Relaxed structures: P21/c La2Si2O7(011) on P21/c TaON(100)

1 cell of La2Si2O7(011) on 3 of TaON(100), with [100] along [001]; the film is strained by −4.2% and −4.8% in the plane and +3.7% along its normal. The learned potential PET-MAD placed the film on the substrate, for up to three pairs of terminations. DFT then relaxed up to 6 Å on each side of the interface, with the rest of the substrate held and the rest of the film rigid, and the same atoms of each slab alone.

The strained slab of P21/c La2Si2O7(011) alone (24 La, 84 O and 24 Si atoms), relaxed in r2SCAN+rVV10:
132
Lattice="0 5.1739 0 -15.094 0 0 0 0 35.84" pbc="T T F"
O -14.529 4.887 6.78
La -12.521 3.71 6.917
La -6.963 3.241 7.071
O -6.49 0.852 7.329
O -14.255 2.295 7.425
O -10.934 0.062 7.452
O -5.057 3.412 7.919
Si -14.408 0.798 7.983
La -1.228 3.462 8.309
O -8.443 1.976 8.466
O -11.508 2.47 8.523
O -8.129 4.484 8.586
Si -7.414 0.745 8.657
O -13.055 0.29 8.79
Si -11.482 0.866 8.758
O -0.601 0.713 8.919
O -3.026 2.179 9.118
Si -4.079 3.408 9.189
O -3.086 4.681 9.157
La -9.662 3.366 9.963
O -10.774 0.512 10.154
O -6.768 0.844 10.185
O -0.924 3.434 10.52
O -4.955 3.374 10.571
La -2.038 0.808 10.924
O -13.606 3.215 11.497
Si -7.611 0.825 11.586
O -8.688 2.03 11.658
O -8.517 4.666 11.803
O -11.006 3.184 11.937
Si -0.091 3.346 11.889
Si -4.377 3.392 12.073
O -3.348 4.608 12.418
O -3.541 2.057 12.477
La -10.586 0.724 12.629
Si -12.448 3.26 12.617
O -0.6 2.044 12.695
O -0.435 4.619 12.813
O -6.826 1.041 12.979
O -5.537 3.601 13.155
O -12.47 4.569 13.536
O -12.507 2.053 13.69
La -7.763 3.311 13.818
La -4.902 0.705 14.084
La -2.114 3.33 14.252
La -14.343 0.728 14.517
O -9.597 1.992 14.649
O -9.637 4.649 14.79
O -1.477 0.445 15.179
O -0.188 3.005 15.353
O -6.58 4.596 15.521
Si -9.654 0.785 15.74
O -6.392 1.969 15.729
La -11.52 3.322 15.709
O -3.474 1.983 15.86
O -3.657 4.612 15.911
Si -2.639 0.654 16.265
Si -6.908 0.652 16.508
O -11.048 0.95 16.503
O -13.559 4.563 16.461
Si -14.46 3.247 16.71
O -13.449 1.999 16.763
O -8.488 0.789 16.852
La -5.056 3.295 17.371
O -2.131 0.633 17.806
O -6.093 0.403 17.87
O -11.38 3.614 18.015
O -0.246 3.38 18.078
La -12.42 0.717 18.511
O -8.988 3.212 19.033
O -4.024 2.013 19.12
Si -3.011 0.767 19.172
O -6.426 3.059 19.375
Si -10.567 3.36 19.377
O -3.91 4.624 19.423
Si -14.834 3.358 19.619
O -13.999 2.03 20.026
O -13.812 4.572 19.973
Si -7.818 3.228 20.142
La -5.951 0.697 20.178
O -11.087 2.044 20.153
O -10.894 4.592 20.363
O -2.19 1.014 20.529
O -0.901 3.574 20.704
O -7.834 4.542 21.086
O -7.872 2.025 21.239
La -3.128 3.284 21.367
La -0.266 0.677 21.633
La -12.573 3.303 21.802
La -9.708 0.701 22.067
O -4.962 1.965 22.198
O -5.001 4.622 22.34
O -11.935 0.418 22.729
O -10.646 2.978 22.903
O -1.944 4.568 23.07
Si -5.018 0.758 23.29
O -1.757 1.942 23.279
La -6.885 3.294 23.259
O -13.932 1.955 23.41
O -14.116 4.585 23.461
Si -13.094 0.625 23.805
Si -2.285 0.63 24.049
O -6.463 0.829 23.95
O -8.958 4.515 24.062
O -8.807 1.971 24.227
Si -9.864 3.187 24.305
O -3.868 0.783 24.399
La -0.328 3.265 24.989
O -12.49 0.544 25.287
O -1.517 0.416 25.445
O -10.657 3.201 25.732
O -6.721 3.491 25.691
La -7.839 0.613 25.923
O -14.354 1.913 26.589
O -4.227 3.336 26.555
Si -13.355 0.652 26.669
Si -5.799 3.083 26.939
O -14.39 4.604 26.874
O -1.657 3.048 27.03
O -5.969 1.48 27.239
Si -10.034 3.201 27.277
O -9.123 4.524 27.399
O -9.188 1.847 27.47
La -1.106 0.725 27.628
Si -3.086 3.258 27.72
O -12.323 0.763 27.889
O -6.05 3.872 28.341
O -10.965 3.329 28.599
O -3.068 4.649 28.55
O -3.32 2.045 28.755
La -10.509 0.532 28.874
La -5.001 0.572 29.036
